Relaxed crystal structures

In3C2F (I4/mmm), relaxed in r2SCAN:
{"group": "I4/mmm", "cell": {"a": 3.419, "c": 41.207}, "sites": [["In", "4e", 0, 0, 0.0806], ["In", "4e", 0, 0, 0.2223], ["In", "4e", 0, 0, 0.3338], ["C", "8i", 0.3011, 0, 0], ["F", "4e", 0, 0, 0.3937]]}

In3C2F (Pm), relaxed in r2SCAN:
{"group": "Pm", "cell": {"a": 4.249, "b": 7.347, "c": 44.718, "beta": 88.24}, "sites": [["C", "1a", 0.1, 0, 0], ["C", "1a", 0.4333, 0, 0], ["C", "2c", 0.1, 0.3333, 0.0002], ["C", "2c", 0.4332, 0.3333, 0.0002], ["C", "1b", 0.5999, 0.5, 0.0002], ["C", "1b", 0.9332, 0.5, 0.0002], ["C", "2c", 0.6, 0.1667, 0.0001], ["C", "2c", 0.9332, 0.1667, 0.0001], ["C", "1a", 0.4044, 0, 0.0789], ["C", "1a", 0.7377, 0, 0.0789], ["C", "2c", 0.4044, 0.3334, 0.0788], ["C", "2c", 0.7377, 0.3334, 0.0788], ["C", "1b", 0.9045, 0.5, 0.0787], ["C", "1b", 0.2377, 0.5, 0.0787], ["C", "2c", 0.9044, 0.1667, 0.0789], ["C", "2c", 0.2377, 0.1667, 0.0789], ["In", "1a", 0.0401, 0, 0.1655], ["In", "1b", 0.0401, 0.5, 0.1656], ["F", "1a", 0.5306, 0, 0.1947], ["F", "1b", 0.5305, 0.5, 0.1948], ["F", "2c", 0.0287, 0.2499, 0.2004], ["In", "2c", 0.5195, 0.2498, 0.2292], ["In", "1a", 0.0034, 0, 0.2777], ["In", "1b", 0.0034, 0.5, 0.2777], ["In", "2c", 0.4914, 0.25, 0.3146], ["In", "1a", -0.0209, 0, 0.3527], ["In", "1b", -0.0209, 0.5, 0.3527], ["In", "2c", 0.4677, 0.2499, 0.3885], ["In", "1a", -0.0441, 0, 0.4257], ["In", "1b", -0.0441, 0.5, 0.4257], ["In", "2c", 0.4439, 0.2502, 0.4632], ["In", "1a", -0.0685, 0, 0.5017], ["In", "1b", -0.0686, 0.5, 0.5018], ["In", "2c", 0.4191, 0.2496, 0.5393], ["In", "1a", -0.0931, 0, 0.5766], ["In", "1b", -0.0931, 0.5, 0.5765], ["In", "2c", 0.3952, 0.2507, 0.6123], ["In", "1a", -0.1171, 0, 0.6503], ["In", "1b", -0.1172, 0.5, 0.6506], ["In", "2c", 0.3709, 0.249, 0.6874], ["In", "1a", -0.1441, 0, 0.7354], ["In", "1b", -0.144, 0.5, 0.7353], ["F", "1a", 0.3466, 0, 0.7648], ["F", "1b", 0.3466, 0.5, 0.7647], ["F", "2c", -0.155, 0.2499, 0.7697], ["In", "2c", 0.3355, 0.2501, 0.7989], ["In", "1a", -0.181, 0, 0.8498], ["In", "1b", -0.181, 0.5, 0.8499], ["F", "1a", 0.3098, 0, 0.8783], ["F", "1b", 0.3098, 0.5, 0.8784], ["F", "2c", 0.8079, 0.2498, 0.8841], ["In", "2c", 0.2985, 0.2495, 0.9132]]}

In3C2F (P-1), relaxed in r2SCAN:
{"group": "P-1", "cell": {"a": 4.233, "b": 4.895, "c": 67.443, "alpha": 95.49, "beta": 93.21, "gamma": 89.97}, "sites": [["C", "2i", 0.3333, 0, 0], ["C", "2i", 0.3333, 0.5, 0], ["C", "2i", 0.1667, 0.25, 0], ["C", "2i", 0.1667, 0.75, 0], ["C", "2i", 0.7122, 0.0688, 0.0526], ["C", "2i", 0.0458, 0.0688, 0.0526], ["C", "2i", 0.7122, 0.5689, 0.0525], ["C", "2i", 0.0457, 0.5689, 0.0525], ["C", "2i", 0.5456, 0.3189, 0.0525], ["C", "2i", 0.2123, 0.3189, 0.0525], ["C", "2i", 0.5456, 0.8188, 0.0526], ["C", "2i", 0.2124, 0.8188, 0.0526], ["In", "2i", -0.0744, 0.3203, 0.105], ["F", "2i", 0.4275, 0.0753, 0.1067], ["In", "2i", 0.4495, 0.8035, 0.1315], ["F", "2i", -0.049, 1.0696, 0.1331], ["In", "2i", -0.0237, 0.4069, 0.1609], ["F", "2i", 0.475, 0.1306, 0.1603], ["In", "2i", 0.5, 0.8622, 0.1877], ["F", "2i", -0.0002, 1.1387, 0.1884], ["In", "2i", 0.0234, 0.4636, 0.217], ["F", "2i", 0.5234, 0.2002, 0.2146], ["In", "2i", 0.5419, 0.9188, 0.2416], ["F", "2i", 0.0454, 1.1631, 0.2392], ["In", "2i", 0.089, 0.7179, 0.2829], ["In", "2i", 0.5929, 0.2362, 0.2845], ["In", "2i", 0.6273, 0.8195, 0.3197], ["In", "2i", 0.1299, 0.3194, 0.3203], ["In", "2i", -0.0827, 1.1223, 0.3596], ["In", "2i", 0.4226, 0.6254, 0.3599], ["In", "2i", 0.2216, 0.9407, 0.3998], ["In", "2i", -0.2759, 0.4383, 0.3999], ["In", "2i", -0.0038, 0.7519, 0.4407], ["In", "2i", 0.4965, 0.2513, 0.4407], ["In", "2i", 0.7268, 1.0121, 0.4817], ["In", "2i", 0.2266, 0.5112, 0.4816]]}

In3C2F (P1), relaxed in r2SCAN:
{"group": "P1", "cell": {"a": 4.234, "b": 4.895, "c": 66.743, "alpha": 88.75, "beta": 91.79, "gamma": 90.03}, "sites": [["C", "1a", 0.3333, 0, 0], ["C", "1a", 0.3333, 0.5, 0], ["C", "1a", 0.1667, 0.25, 0], ["C", "1a", 0.1667, 0.75, 0], ["C", "1a", 0.6667, 0, 0], ["C", "1a", 0.6667, 0.5, 0], ["C", "1a", 0.8333, 0.25, 0], ["C", "1a", 0.8333, 0.75, 0], ["C", "1a", 0.6907, -0.0112, 0.0528], ["C", "1a", 0.0243, -0.0112, 0.0528], ["C", "1a", 0.6908, 0.4889, 0.0528], ["C", "1a", 0.0242, 0.4889, 0.0528], ["C", "1a", 0.5241, 0.2389, 0.0528], ["C", "1a", 0.1908, 0.2389, 0.0528], ["C", "1a", 0.5241, 0.7388, 0.0528], ["C", "1a", 0.1909, 0.7388, 0.0528], ["C", "1a", 0.8078, -0.2381, 0.9472], ["C", "1a", -0.0256, 0.0119, 0.9472], ["C", "1a", 0.8078, 0.2619, 0.9472], ["C", "1a", -0.0256, 0.5119, 0.9472], ["C", "1a", 0.4744, 0.2619, 0.9472], ["C", "1a", 0.3079, 0.0119, 0.9472], ["C", "1a", 0.4744, 0.7619, 0.9472], ["C", "1a", 0.3078, 0.5119, 0.9472], ["In", "1a", 0.8874, 0.1672, 0.1053], ["F", "1a", 0.3878, 0.9202, 0.1072], ["In", "1a", 0.4001, 0.609, 0.1321], ["F", "1a", 0.9009, 0.873, 0.1338], ["In", "1a", 0.9143, 0.1622, 0.1617], ["F", "1a", 0.4143, 0.8885, 0.1612], ["In", "1a", 0.4279, 0.5823, 0.1894], ["F", "1a", 0.9282, 0.8489, 0.1898], ["In", "1a", 0.9419, 0.1426, 0.2179], ["F", "1a", 0.442, 0.8758, 0.2179], ["In", "1a", 0.4557, 0.5657, 0.246], ["F", "1a", 0.9557, 0.8335, 0.2461], ["In", "1a", 0.9698, 0.1263, 0.2744], ["F", "1a", 0.4695, 0.8586, 0.2742], ["In", "1a", 0.484, 0.5479, 0.3024], ["F", "1a", 0.9832, 0.8154, 0.3022], ["In", "1a", 0.9982, 0.1115, 0.3307], ["F", "1a", 0.497, 0.8424, 0.3302], ["In", "1a", 0.5125, 0.5268, 0.3581], ["F", "1a", 1.0107, 0.8031, 0.3582], ["In", "1a", 1.0268, 0.0834, 0.3874], ["F", "1a", 0.5242, 0.8221, 0.3848], ["In", "1a", 0.5412, 0.4996, 0.4125], ["F", "1a", 1.0368, 0.7468, 0.4097], ["In", "1a", 1.0655, 0.2384, 0.4539], ["In", "1a", 0.5654, 0.7537, 0.4554], ["In", "1a", 0.5773, 0.2791, 0.4909], ["In", "1a", 1.0767, 0.7792, 0.4915], ["In", "1a", 0.8355, 0.0201, 0.5313], ["In", "1a", 0.3409, 0.5176, 0.5311], ["In", "1a", 0.0837, 0.2763, 0.5714], ["In", "1a", 0.5818, 0.7747, 0.5715], ["In", "1a", 0.8653, 0.5214, 0.6127], ["In", "1a", 0.3633, 1.0216, 0.6126], ["In", "1a", 0.1971, 0.7098, 0.6538], ["In", "1a", 0.6973, 1.2112, 0.6537], ["In", "1a", 0.701, 0.6246, 0.6908], ["In", "1a", 0.2011, 1.1255, 0.6906], ["In", "1a", 0.5201, 0.3233, 0.7317], ["In", "1a", 1.0221, 0.8238, 0.7317], ["In", "1a", 0.8, 0.0672, 0.7727], ["In", "1a", 0.2993, 0.5675, 0.7728], ["In", "1a", 0.059, 0.3108, 0.8131], ["In", "1a", 0.5607, 0.8112, 0.8131], ["In", "1a", 0.8329, 0.5513, 0.8529], ["In", "1a", 0.3335, 1.0511, 0.8528], ["In", "1a", 0.3498, 0.5517, 0.8897], ["In", "1a", 0.8504, 1.0514, 0.8897]]}

In3C2F (Pnma), relaxed in r2SCAN:
{"group": "Pbnm", "cell": {"a": 5.539, "b": 10.79, "c": 8.935}, "sites": [["F", "4b", 0.5, 0, 0], ["In", "4c", 0.1047, 0.3209, 0.25], ["In", "8d", 0.6889, 0.3717, 0.0024], ["C", "8d", 1.0281, -0.0103, 0.1793]]}

InC (C2/m), relaxed in r2SCAN:
{"group": "C2/m", "cell": {"a": 6.154, "b": 3.547, "c": 6.159, "beta": 91.4}, "sites": [["In", "4i", 0.1742, 0, 0.2967], ["C", "4i", 0.4967, 0, 0.8932]]}

In3C2F (P1), relaxed in r2SCAN:
{"group": "P1", "cell": {"a": 4.225, "b": 4.889, "c": 23.455, "alpha": 86.4, "beta": 93.25, "gamma": 90.08}, "sites": [["C", "1a", 0.6667, 0, 0], ["C", "1a", 0.0003, -0.0001, 0], ["C", "1a", 0.6668, 0.5002, -0.0002], ["C", "1a", 0.0003, 0.5001, -0.0002], ["C", "1a", 0.5001, 0.2501, -0.0001], ["C", "1a", 0.1668, 0.2502, -0.0001], ["C", "1a", 0.5002, 0.75, 0], ["C", "1a", 0.1669, 0.75, 0], ["In", "1a", 0.8882, 0.1477, 0.1508], ["F", "1a", 0.391, 0.8959, 0.155], ["In", "1a", 0.4129, 0.5673, 0.225], ["F", "1a", 0.9154, 0.8395, 0.232], ["In", "1a", 0.9542, 0.0918, 0.3141], ["F", "1a", 0.4367, 0.8263, 0.3061], ["In", "1a", 0.4891, 0.4875, 0.3821], ["F", "1a", 0.9562, 0.7427, 0.378], ["In", "1a", 0.9154, 0.1427, 0.5046], ["In", "1a", 0.4049, 0.6531, 0.5065], ["In", "1a", 0.5029, 0.2419, 0.6141], ["In", "1a", 0.9986, 0.7484, 0.6159], ["In", "1a", 0.3858, -0.0489, 0.7289], ["In", "1a", -0.1153, 0.45, 0.729], ["In", "1a", -0.0651, 0.0075, 0.8366], ["In", "1a", 0.4366, 0.5107, 0.8364]]}

In3C2F (P-1), relaxed in r2SCAN:
{"group": "P-1", "cell": {"a": 4.247, "b": 4.901, "c": 44.382, "alpha": 91.93, "beta": 90, "gamma": 90.03}, "sites": [["In", "2i", 0.1644, 0.0917, 0.1193], ["In", "2i", 0.1433, 0.1286, 0.2051], ["In", "2i", 0.2494, 1.0023, 0.3023], ["In", "2i", 0.2496, 0.4774, 0.3591], ["In", "2i", 0.2497, 0.0585, 0.4144], ["In", "2i", 0.2506, 0.4796, 0.4724], ["In", "2i", 0.2495, 0.0192, 0.5276], ["In", "2i", 0.2497, 0.44, 0.5848], ["In", "2i", 0.2538, 0.0275, 0.6419], ["In", "2i", 0.2429, 0.5098, 0.696], ["In", "2i", 0.3673, 0.2727, 0.7598], ["In", "2i", 0.3374, 0.3385, 0.842], ["C", "2i", -0.0004, 0.2606, 0.0398], ["C", "2i", -0.0004, 0.7605, 0.0397], ["C", "2i", 0.1671, 0.4894, 0.9602], ["C", "2i", 0.1671, 0.9895, 0.9603], ["C", "2i", 0.3331, 0.2606, 0.0398], ["C", "2i", 0.333, 0.7605, 0.0397], ["C", "2i", 0.5003, 0.4894, 0.9602], ["C", "2i", 0.5003, 0.9895, 0.9603], ["F", "2i", 0.1617, 0.3889, 0.1619], ["F", "2i", 0.1668, 0.4739, 0.2377], ["F", "2i", 0.3354, 0.6054, 0.7993], ["F", "2i", 0.338, 0.6589, 0.8785]]}
